Relaxed point defects in SrLa3Al2Ir2O12 (P1)

Each is one defect in a periodic cell, named by the atoms that it adds and removes. Nearby atoms may have rearranged, and its site needn't be the most stable one. Unless it was free, the lattice is the bulk crystal's, which may come from another functional.

One O vacancy (Al8Ir8La12O47Sr4, net moment 2.9 μB), relaxed in r2SCAN:
79
Lattice="0.0117 -10.9342 -0.0101 5.5168 -5.4658 7.7385 -5.5303 -5.454 7.7564" pbc="T T T"
Sr -0.034 -10.833 1.905
O 0.32 -8.207 2.007
Sr -0.027 -5.363 1.952
O 0.408 -2.76 2.004
O -1.2 -12.237 3.613
O -1.483 -3.893 3.64
O -1.463 -9.383 3.655
O -1.234 -6.771 3.664
Al 0.001 -2.733 3.84
Ir -2.743 -10.939 3.908
Al -0.017 -8.192 3.857
O 1.244 -9.604 4.118
O 1.463 -12.478 4.152
O 1.441 -7.003 4.16
O 1.192 -4.172 4.181
La 0.08 -11.002 5.735
O -0.344 -8.2 5.742
La -2.779 -13.786 5.755
La 2.751 -13.794 5.806
O -0.352 -13.585 5.772
La -2.761 -8.279 5.778
La 2.75 -8.287 5.83
La 0.045 -5.577 5.827
O 3.09 -10.892 5.869
O -2.38 -5.41 5.89
O 3.094 -5.425 5.851
O -2.316 -10.942 5.96
O -4.215 -15.217 7.433
O 1.339 -15.206 7.428
O -3.836 -12.413 7.443
O -4.267 -9.721 7.434
O -3.935 -6.935 7.447
O 1.564 -12.408 7.47
O 1.288 -9.759 7.455
O 1.548 -6.921 7.474
Al -2.759 -16.388 7.745
Ir -5.493 -13.644 7.736
Al -2.907 -10.824 7.744
Ir 5.503 -8.187 7.733
Al 2.773 -16.381 7.76
Ir -0.064 -13.574 7.775
Al 2.762 -10.923 7.77
Ir -0.012 -8.22 7.757
O 3.929 -14.875 7.935
O 4.223 -12.115 7.933
O 4.182 -6.65 7.946
O -1.62 -14.816 7.976
O -1.564 -9.565 8.034
O 3.879 -9.411 7.977
O -1.323 -6.652 7.976
O -3.002 -11.148 9.543
O -3.076 -16.411 9.589
O 2.464 -16.407 9.622
O 2.439 -11.017 9.608
Sr 0.006 -16.288 9.665
O 0.363 -13.663 9.74
La 2.813 -13.563 9.663
Sr -0.021 -10.823 9.714
La 2.784 -8.053 9.679
La -2.711 -8.022 9.688
La -2.836 -13.633 9.756
O 0.371 -8.207 9.76
O -1.214 -17.691 11.378
O -1.452 -14.852 11.378
O -1.244 -12.242 11.368
O -1.5 -9.36 11.359
Ir -2.758 -16.39 11.607
Al -0.015 -13.656 11.601
Ir -2.774 -10.93 11.591
Ir 2.751 -10.927 11.617
Al -0.017 -8.203 11.594
O 1.443 -17.935 11.899
O 1.218 -15.087 11.941
O 1.438 -12.463 11.91
O 1.181 -9.649 11.898
O -0.346 -19.105 13.468
La -0.036 -16.517 13.508
O -0.389 -13.612 13.481
La -0.012 -11.041 13.561
